Relaxed structures from a DFT study of gaseous SnCl(OMe); name: chloro(methoxo)tin

They can include metastable forms and fragments. An ion may have rearranged or come apart. Learned potentials proposed many of the starting structures.

The cation of SnCl(OMe) (1 C, 1 Cl, 3 H, 1 O and 1 Sn atoms, charge +1, doublet), relaxed in ωB97X-D3(BJ):
7
pbc="F F F"
Sn 0.021 0.296 -2.465
Cl -0.176 -1.907 -1.87
C 0.09 0.284 0.886
O -0.431 0.794 -0.271
H 0.307 1.136 1.557
H 0.938 -0.389 0.751
H -0.75 -0.215 1.412

The anion of SnCl(OMe) (1 C, 1 Cl, 3 H, 1 O and 1 Sn atoms, charge -1, doublet), relaxed in ωB97X-D3(BJ):
7
pbc="F F F"
Sn -1.223 -0.208 -1.835
Cl 1.014 -1.289 -2.234
C 0.06 0.279 0.838
O -0.613 0.891 -0.219
H 0.258 1.017 1.633
H 1.026 -0.147 0.527
H -0.523 -0.543 1.291
